Relaxed structures: In0.25Ga0.75As0.125Sb0.875/In0.375Al0.625As0.5Sb0.5 on GaSb(001)

Each layer is strained to the substrate's lattice, and an alloy is one quasirandom cell.

A superlattice of the two layers (Al13As15Ga18In17Sb33), relaxed in r2SCAN:
96
Lattice="8.6394 0 0 0 8.6394 0 0 0 36.5879" pbc="T T T"
In 0.029 4.366 0.806
Ga 4.297 4.423 0.813
Ga 4.324 8.576 0.88
In 8.605 8.597 0.929
Sb 6.397 4.367 2.402
Sb 2.233 0.009 2.506
Sb 2.248 4.334 2.457
Sb 6.379 8.619 2.558
Ga 2.125 2.192 4.009
Ga 6.517 2.236 3.976
Ga 6.43 6.427 4.024
Ga 2.199 6.47 3.976
As 8.632 2.281 5.354
Sb 0.015 6.38 5.442
Sb 4.331 2.185 5.494
Sb 4.292 6.448 5.566
In 8.605 0.128 6.897
Ga 4.334 0.023 6.979
Ga 0.058 4.205 6.966
Ga 4.225 4.28 7.069
As 2.144 4.201 8.403
Sb 2.235 0.101 8.501
Sb 6.459 4.297 8.5
Sb 6.385 0.012 8.592
Ga 2.213 2.281 9.963
In 2.196 6.349 9.956
Ga 6.415 2.186 10.071
Ga 6.408 6.447 10.059
Sb 0.023 2.207 11.416
Sb 8.557 6.441 11.516
Sb 4.289 2.204 11.637
Sb 4.365 6.451 11.75
In 0.026 0.035 13.112
Ga 4.306 0.057 13.217
In 8.608 4.289 13.232
Ga 4.334 4.273 13.269
Sb 2.201 0.039 14.82
Sb 6.447 0.067 14.777
Sb 2.229 4.299 14.839
Sb 6.396 4.266 14.892
Ga 6.451 6.522 16.246
Ga 2.191 6.49 16.288
Ga 6.554 2.127 16.448
Ga 2.079 2.171 16.409
Sb 8.627 6.397 17.734
As 0.009 2.221 17.849
Sb 4.336 6.579 17.8
Sb 4.301 2.049 17.864
Al 8.575 4.248 19.312
In 0.032 0.023 19.37
In 4.376 4.331 19.403
Al 4.308 8.61 19.475
As 6.598 4.325 20.789
As 6.396 8.628 20.765
Sb 2.057 4.405 20.946
As 2.269 8.519 20.872
In 6.463 2.149 22.261
In 6.446 6.493 22.322
In 2.202 2.017 22.4
Al 2.271 6.612 22.449
As 4.294 6.523 23.921
Sb 0.075 6.611 23.938
Sb 8.6 2.014 24.005
Sb 4.379 2.152 24.091
Al 4.324 4.492 25.367
In 0.023 4.326 25.513
Al 4.422 8.498 25.476
Al 8.507 8.61 25.629
Sb 2.177 8.597 26.972
As 6.434 8.573 26.984
Sb 2.315 4.354 27.074
Sb 6.353 4.352 27.055
Al 6.354 2.01 28.388
Al 2.311 2.121 28.494
Al 6.462 6.594 28.492
Al 2.174 6.508 28.594
Sb 8.626 2.218 29.845
As 8.606 6.434 29.818
As 4.351 6.626 29.824
As 4.359 1.997 29.863
In 4.412 4.332 31.162
Al 8.538 4.465 31.308
Al 4.335 8.601 31.305
In 0.032 8.53 31.426
As 6.521 4.385 32.715
As 6.344 8.604 32.718
Sb 2.137 4.449 32.775
As 2.346 8.504 32.789
In 6.428 2.17 34.146
In 2.221 2.063 34.231
In 6.318 6.502 34.308
Al 2.363 6.591 34.356
Sb 0.093 6.539 35.701
Sb 8.616 2.113 35.814
Sb 4.349 2.167 36
As 4.248 6.513 35.994
